Relaxed structures: Pm-3m PrCd(100) on Im-3m Ir3Ge7(100)

5 cells of PrCd(100) on 1 of Ir3Ge7(100), with [02-1] along [001]; the film is strained by +0.8% and +0.8% in the plane and −1.5% along its normal. The learned potential PET-MAD placed the film on the substrate, for up to three pairs of terminations. DFT then relaxed up to 6 Å on each side of the interface, with the rest of the substrate held and the rest of the film rigid, and the same atoms of each slab alone.

The interface (15 Cd, 42 Ge, 18 Ir and 15 Pr atoms), relaxed in r2SCAN+rVV10:
90
Lattice="8.6742 0 0 0 8.6742 0 0 0 38.4" pbc="T T F"
Ge 2.939 2.933 7.394
Ge 5.723 2.949 7.406
Ge 2.955 5.711 7.398
Ge 5.745 5.734 7.393
Ir 0.002 8.661 7.877
Ge 8.673 6.282 8.215
Ge 2.38 8.668 8.238
Ge 6.299 8.667 8.25
Ge 8.67 2.367 8.254
Ir 1.391 4.332 8.947
Ir 4.335 7.276 8.948
Ir 4.339 1.39 8.952
Ir 7.281 4.333 8.956
Ge 2.863 2.857 10.283
Ge 5.809 2.861 10.284
Ge 2.865 5.802 10.278
Ge 5.81 5.807 10.282
Ir 8.672 0.003 10.383
Ge 0 4.331 11.026
Ge 4.337 8.667 11.024
Ge 1.425 1.42 11.735
Ge 7.246 1.424 11.735
Ge 1.423 7.246 11.728
Ge 7.25 7.247 11.731
Ir 4.337 4.338 11.805
Ir 2.948 0 13.195
Ir 5.726 0 13.195
Ge 4.337 2.168 13.195
Ir 0 2.948 13.195
Ge 2.168 4.337 13.195
Ge 6.506 4.337 13.195
Ir 0 5.726 13.195
Ge 4.337 6.506 13.195
Ir 4.333 4.339 14.575
Ge 1.438 7.222 14.628
Ge 7.256 7.237 14.628
Ge 1.391 1.399 14.694
Ge 7.287 1.412 14.677
Ge 4.323 0.049 15.294
Ge 0.016 4.294 15.45
Ge 5.788 5.811 16.013
Ge 2.839 2.914 16.056
Ge 5.87 2.939 16.067
Ge 2.871 5.827 16.092
Ir 0.005 8.564 16.163
Ir 4.36 1.453 17.355
Ir 4.3 7.373 17.363
Ge 6.513 0.049 17.589
Ir 1.472 4.409 17.627
Ir 7.313 4.388 17.589
Ge 2.137 0.048 17.708
Ge 0.073 6.538 17.71
Ge 0.17 2.418 18.517
Ge 5.781 6.009 18.689
Ge 3.183 3.012 18.835
Ge 5.916 2.701 18.909
Ir 8.615 0.022 18.992
Ge 3.155 5.839 19.104
Ge 8.442 4.37 20.088
Pr 4.077 0.349 20.28
Ge 6.835 7.618 20.421
Pr 0.997 6.931 21.109
Pr 5.663 4.912 21.311
Pr 7.628 1.624 21.405
Pr 2.226 3.488 21.509
Cd 1.768 0.746 23.248
Cd 6.53 7.629 23.209
Cd 4.87 2.332 23.28
Cd 3.345 6.183 23.331
Cd 8.356 4.352 23.365
Pr 7.652 1.627 25.084
Pr 0.582 6.924 25.1
Pr 2.347 3.497 25.152
Pr 5.802 5.035 25.163
Pr 4.155 8.594 25.212
Cd 1.503 0.802 27.025
Cd 4.973 2.537 27.025
Cd 8.443 4.272 27.025
Cd 3.238 6.007 27.025
Cd 6.708 7.742 27.025
Pr 7.573 1.659 29.006
Pr 2.369 3.394 29.006
Pr 5.839 5.128 29.006
Pr 0.634 6.863 29.006
Pr 4.104 8.598 29.006
Cd 1.504 0.792 30.851
Cd 4.974 2.527 30.851
Cd 8.444 4.262 30.851
Cd 3.239 5.997 30.851
Cd 6.709 7.732 30.851

The slab of Im-3m Ir3Ge7(100) alone (42 Ge and 18 Ir atoms), relaxed in r2SCAN+rVV10:
60
Lattice="8.6742 0 0 0 8.6742 0 0 0 25.92" pbc="T T F"
Ge 2.939 2.933 6.565
Ge 5.723 2.949 6.577
Ge 2.955 5.711 6.569
Ge 5.745 5.734 6.564
Ir 0.002 8.661 7.048
Ge 8.67 2.367 7.425
Ge 8.673 6.282 7.386
Ge 2.38 8.668 7.409
Ge 6.299 8.667 7.421
Ir 4.339 1.39 8.123
Ir 1.391 4.332 8.118
Ir 7.281 4.333 8.127
Ir 4.335 7.276 8.119
Ge 2.865 5.802 9.449
Ge 2.863 2.857 9.454
Ge 5.809 2.861 9.454
Ge 5.81 5.807 9.453
Ir 8.672 0.003 9.554
Ge 0 4.331 10.197
Ge 4.337 8.667 10.195
Ge 1.425 1.42 10.906
Ge 7.246 1.424 10.906
Ge 1.423 7.246 10.899
Ge 7.25 7.247 10.902
Ir 4.337 4.338 10.976
Ir 2.948 0 12.366
Ir 5.726 0 12.366
Ge 4.337 2.168 12.366
Ir 0 2.948 12.366
Ge 2.168 4.337 12.366
Ge 6.506 4.337 12.366
Ir 0 5.726 12.366
Ge 4.337 6.506 12.366
Ge 1.4 1.399 13.847
Ir 4.342 4.339 13.765
Ge 1.448 7.226 13.811
Ge 7.253 7.25 13.779
Ge 7.253 1.419 13.855
Ge 4.322 0.034 14.505
Ge 0.001 4.281 14.55
Ge 5.815 5.843 15.246
Ge 2.839 2.926 15.284
Ge 5.832 2.928 15.3
Ge 2.901 5.806 15.28
Ir 8.671 8.601 15.31
Ir 4.33 1.455 16.604
Ir 7.315 4.411 16.638
Ir 4.331 7.349 16.587
Ir 1.395 4.41 16.667
Ge 6.464 0.099 16.785
Ge 0.047 6.523 16.802
Ge 2.18 0.065 16.868
Ge 8.622 2.472 17.829
Ir 8.588 0.056 18.01
Ge 5.551 5.646 18.03
Ge 2.859 2.892 18.107
Ge 5.733 2.959 18.185
Ge 2.848 5.923 18.201
Ge 8.662 4.767 18.955
Ge 7.312 7.121 19.224

The strained slab of Pm-3m PrCd(100) alone (15 Cd and 15 Pr atoms), relaxed in r2SCAN+rVV10:
30
Lattice="8.6742 0 0 0 8.6742 0 0 0 23.04" pbc="T T F"
Pr 7.556 1.73 6.991
Pr 2.352 3.465 6.991
Pr 5.822 5.2 6.991
Pr 0.617 6.935 6.991
Pr 4.087 8.67 6.991
Cd 1.484 0.863 8.711
Cd 4.954 2.598 8.711
Cd 8.424 4.332 8.711
Cd 3.219 6.067 8.711
Cd 6.689 7.802 8.711
Pr 7.556 1.73 10.611
Pr 2.352 3.465 10.611
Pr 5.821 5.2 10.611
Pr 0.617 6.935 10.611
Pr 4.087 8.669 10.611
Cd 1.484 0.864 12.482
Cd 4.954 2.599 12.482
Cd 8.424 4.334 12.482
Cd 3.219 6.069 12.482
Cd 6.689 7.804 12.482
Pr 7.554 1.721 14.462
Pr 2.35 3.456 14.462
Pr 5.819 5.191 14.462
Pr 0.615 6.926 14.462
Pr 4.085 8.661 14.462
Cd 1.485 0.855 16.307
Cd 4.955 2.589 16.307
Cd 8.424 4.324 16.307
Cd 3.22 6.059 16.307
Cd 6.689 7.794 16.307

The interface (15 Cd, 42 Ge, 18 Ir and 15 Pr atoms), relaxed in r2SCAN+rVV10:
90
Lattice="8.6742 0 0 0 8.6742 0 0 0 38.4" pbc="T T F"
Ge 8.178 4.308 7.072
Ge 1.31 1.341 7.882
Ge 7.232 1.348 7.878
Ge 7.206 7.249 7.886
Ge 1.312 7.273 7.888
Ge 1.755 4.296 8.306
Ir 4.127 4.261 8.351
Ge 4.233 1.896 8.649
Ge 4.233 6.633 8.857
Ge 6.475 4.301 9.127
Ir 2.879 8.641 9.45
Ir 5.673 8.643 9.431
Ir 8.572 2.919 9.453
Ir 8.575 5.707 9.451
Ge 7.151 1.426 10.789
Ge 1.432 1.483 10.761
Ge 1.416 7.154 10.77
Ge 7.171 7.215 10.798
Ir 4.408 4.361 10.857
Ge 0.019 4.317 11.52
Ge 4.291 8.67 11.517
Ge 2.927 2.925 12.184
Ge 5.767 2.902 12.244
Ge 2.918 5.751 12.206
Ir -0.001 -0.001 12.31
Ge 5.777 5.775 12.257
Ge 2.168 0 13.692
Ge 6.506 0 13.692
Ir 4.337 1.389 13.692
Ge 0 2.168 13.692
Ir 1.389 4.337 13.692
Ir 7.285 4.337 13.692
Ge 0 6.506 13.692
Ir 4.337 7.285 13.692
Ge 5.791 2.896 15.13
Ge 5.792 5.782 15.125
Ir 0.008 8.67 15.079
Ge 2.945 2.959 15.152
Ge 2.916 5.748 15.17
Ge 4.318 0.012 15.857
Ge 0.033 4.34 15.88
Ge 1.449 1.496 16.529
Ge 7.188 1.431 16.577
Ge 1.437 7.186 16.604
Ge 7.203 7.235 16.574
Ir 4.434 4.345 16.673
Ir 2.898 0.01 17.982
Ir 8.601 2.923 17.951
Ir 8.622 5.738 17.991
Ge 4.262 6.494 17.997
Ir 5.694 8.671 17.977
Ge 4.252 2.224 18.073
Ge 6.472 4.37 18.105
Ge 1.835 4.242 19.01
Ge 1.128 1.17 19.244
Ge 7.355 7.354 19.404
Ge 6.919 1.617 19.484
Ir 4.317 4.463 19.509
Ge 1.48 7.146 19.513
Pr 4.692 7.26 20.809
Pr 7.304 4.387 20.956
Pr 4.026 1.978 21.063
Ge 1.101 2.738 21.208
Pr 0.023 0 21.868
Pr 2.255 5.311 21.93
Cd 4.973 4.534 23.433
Cd 6.245 1.343 23.547
Cd 2.879 8.222 23.525
Cd 8.056 6.052 23.654
Cd 0.934 2.828 23.827
Pr 5.462 7.256 25.201
Pr 3.683 2.086 25.383
Pr 0.191 0.151 25.529
Pr 2.112 5.513 25.466
Pr 7.146 3.7 25.59
Cd 6.318 1.123 27.324
Cd 1.113 2.858 27.324
Cd 4.583 4.593 27.324
Cd 8.053 6.328 27.324
Cd 2.848 8.063 27.324
Pr 0.244 0.245 29.305
Pr 3.714 1.98 29.305
Pr 7.183 3.715 29.305
Pr 1.979 5.45 29.305
Pr 5.449 7.185 29.305
Cd 6.319 1.113 31.15
Cd 1.114 2.848 31.15
Cd 4.584 4.583 31.15
Cd 8.053 6.318 31.15
Cd 2.849 8.053 31.15

The slab of Im-3m Ir3Ge7(100) alone (42 Ge and 18 Ir atoms), relaxed in r2SCAN+rVV10:
60
Lattice="8.6742 0 0 0 8.6742 0 0 0 26.88" pbc="T T F"
Ge 8.178 4.308 6.618
Ge 1.31 1.341 7.428
Ge 7.232 1.348 7.424
Ge 7.206 7.249 7.432
Ge 1.312 7.273 7.434
Ge 1.755 4.296 7.852
Ir 4.127 4.261 7.897
Ge 4.233 1.896 8.195
Ge 4.233 6.633 8.403
Ge 6.475 4.301 8.673
Ir 8.572 2.919 8.999
Ir 8.575 5.707 8.997
Ir 2.879 8.641 8.995
Ir 5.673 8.643 8.977
Ge 7.151 1.426 10.334
Ge 1.432 1.483 10.307
Ge 1.416 7.154 10.316
Ge 7.171 7.215 10.344
Ir 4.408 4.361 10.403
Ge 0.019 4.317 11.066
Ge 4.291 8.67 11.063
Ge 2.927 2.925 11.73
Ge 5.767 2.902 11.79
Ge 2.918 5.751 11.751
Ge 5.777 5.775 11.803
Ir -0.001 -0.001 11.856
Ge 2.168 0 13.238
Ge 6.506 0 13.238
Ir 4.337 1.389 13.238
Ge 0 2.168 13.238
Ir 1.389 4.337 13.238
Ir 7.285 4.337 13.238
Ge 0 6.506 13.238
Ir 4.337 7.285 13.238
Ir 0.004 0.007 14.63
Ge 2.905 2.914 14.652
Ge 5.741 2.923 14.742
Ge 5.728 5.729 14.727
Ge 2.893 5.766 14.69
Ge 8.634 4.335 15.427
Ge 4.371 8.652 15.375
Ge 1.506 1.469 16.118
Ge 1.469 7.236 16.134
Ge 7.273 1.484 16.166
Ir 4.239 4.33 16.19
Ge 7.254 7.196 16.153
Ir 3.019 8.666 17.445
Ir 5.786 0.001 17.473
Ir 0.071 2.975 17.498
Ir 0.051 5.745 17.523
Ge 4.428 2.094 17.695
Ge 2.162 4.363 17.755
Ge 4.395 6.522 17.839
Ge 6.834 4.281 18.476
Ge 1.349 1.274 18.911
Ir 4.446 4.227 18.868
Ge 7.212 7.191 18.934
Ge 7.328 1.398 19.02
Ge 1.56 7.226 18.953
Ge 2.934 2.955 20.105

The interface (15 Cd, 42 Ge, 18 Ir and 15 Pr atoms), relaxed in r2SCAN+rVV10:
90
Lattice="8.6742 0 0 0 8.6742 0 0 0 38.4" pbc="T T F"
Ge 8.635 4.316 7.195
Ge 4.321 8.561 7.198
Ge 7.302 7.295 8.049
Ge 1.362 1.344 8.061
Ge 7.319 1.335 8.057
Ge 1.352 7.304 8.056
Ir 4.323 4.291 8.653
Ge 4.329 1.902 8.751
Ge 1.932 4.307 8.807
Ge 6.712 4.306 8.88
Ge 4.326 6.678 8.94
Ir 8.666 2.916 9.64
Ir 8.668 5.731 9.63
Ir 2.929 8.653 9.642
Ir 5.739 8.653 9.632
Ge 1.481 1.468 10.981
Ge 7.188 1.46 10.979
Ge 1.467 7.183 10.981
Ge 7.198 7.185 10.983
Ir 4.34 4.349 11.128
Ge 0.002 4.324 11.712
Ge 4.334 8.672 11.715
Ge 2.909 2.906 12.445
Ge 5.765 2.904 12.448
Ge 2.901 5.768 12.455
Ge 5.771 5.767 12.459
Ir 0 8.673 12.521
Ge 2.168 0 13.898
Ge 6.506 0 13.898
Ir 4.337 1.389 13.898
Ge 0 2.168 13.898
Ir 1.389 4.337 13.898
Ir 7.285 4.337 13.898
Ge 0 6.506 13.898
Ir 4.337 7.285 13.898
Ir 0.001 0 15.301
Ge 2.903 2.904 15.35
Ge 5.771 2.901 15.351
Ge 2.905 5.771 15.352
Ge 5.773 5.771 15.354
Ge 4.339 0 16.055
Ge 0.001 4.338 16.056
Ge 7.215 1.447 16.795
Ge 1.448 1.461 16.793
Ge 1.462 7.228 16.793
Ge 7.229 7.214 16.795
Ir 4.338 4.338 16.959
Ir 2.945 0.022 18.186
Ir 8.655 2.944 18.188
Ir 0.024 5.731 18.19
Ir 5.732 8.653 18.191
Ge 4.365 2.163 18.313
Ge 2.165 4.31 18.32
Ge 6.513 4.364 18.316
Ge 4.311 6.511 18.321
Ge 7.218 1.367 19.66
Ge 1.376 1.464 19.655
Ir 4.343 4.333 19.749
Ge 7.311 7.217 19.657
Ge 1.471 7.301 19.654
Pr 4.068 1.657 21.205
Pr 7.027 4.049 21.205
Pr 1.676 4.626 21.216
Pr 4.641 7.008 21.213
Pr 0.019 8.67 21.962
Cd 4.354 4.331 23.256
Cd 6.035 0.79 23.589
Cd 0.822 2.652 23.588
Cd 7.894 6.011 23.593
Cd 2.674 7.857 23.592
Pr 3.457 1.796 25.252
Pr 6.894 3.428 25.256
Pr 1.831 5.228 25.259
Pr 5.258 6.862 25.261
Pr 0.021 8.667 25.457
Cd 6.094 0.86 27.189
Cd 0.89 2.595 27.189
Cd 4.359 4.329 27.189
Cd 7.829 6.064 27.189
Cd 2.624 7.799 27.189
Pr 3.49 1.716 29.17
Pr 6.96 3.451 29.17
Pr 1.755 5.186 29.17
Pr 5.225 6.921 29.17
Pr 0.02 8.656 29.17
Cd 6.095 0.85 31.015
Cd 0.89 2.585 31.015
Cd 4.36 4.319 31.015
Cd 7.83 6.054 31.015
Cd 2.625 7.789 31.015

The slab of Im-3m Ir3Ge7(100) alone (42 Ge and 18 Ir atoms), relaxed in r2SCAN+rVV10:
60
Lattice="8.6742 0 0 0 8.6742 0 0 0 25.6" pbc="T T F"
Ge 8.635 4.316 6.54
Ge 4.321 8.561 6.543
Ge 1.362 1.344 7.407
Ge 7.319 1.335 7.403
Ge 1.352 7.304 7.402
Ge 7.302 7.295 7.394
Ir 4.323 4.291 7.998
Ge 4.329 1.902 8.096
Ge 1.932 4.307 8.153
Ge 6.712 4.306 8.226
Ge 4.326 6.678 8.285
Ir 8.666 2.916 8.985
Ir 8.668 5.731 8.976
Ir 2.929 8.653 8.988
Ir 5.739 8.653 8.977
Ge 1.481 1.468 10.326
Ge 7.188 1.46 10.325
Ge 1.467 7.183 10.326
Ge 7.198 7.185 10.329
Ir 4.34 4.349 10.474
Ge 0.002 4.324 11.057
Ge 4.334 8.672 11.06
Ge 2.909 2.906 11.791
Ge 5.765 2.904 11.793
Ge 2.901 5.768 11.8
Ge 5.771 5.767 11.804
Ir 0 8.673 11.866
Ge 2.168 0 13.243
Ge 6.506 0 13.243
Ir 4.337 1.389 13.243
Ge 0 2.168 13.243
Ir 1.389 4.337 13.243
Ir 7.285 4.337 13.243
Ge 0 6.506 13.243
Ir 4.337 7.285 13.243
Ir 0.001 -0.001 14.67
Ge 2.922 2.93 14.669
Ge 5.74 2.934 14.693
Ge 2.907 5.767 14.653
Ge 5.744 5.751 14.673
Ge 0.002 4.3 15.423
Ge 4.377 8.672 15.423
Ir 4.292 4.38 16.116
Ge 1.489 7.186 16.139
Ge 1.523 1.428 16.165
Ge 7.221 1.455 16.204
Ge 7.248 7.152 16.167
Ir 0.067 2.901 17.524
Ir 0.064 5.67 17.503
Ir 3.006 8.613 17.503
Ir 5.775 8.609 17.525
Ge 2.1 4.283 17.939
Ge 4.393 6.579 17.945
Ge 4.403 1.835 18.314
Ge 6.845 4.274 18.323
Ir 4.476 4.204 18.58
Ge 1.445 1.328 18.987
Ge 7.377 1.3 19.039
Ge 1.472 7.205 18.97
Ge 7.351 7.234 18.987
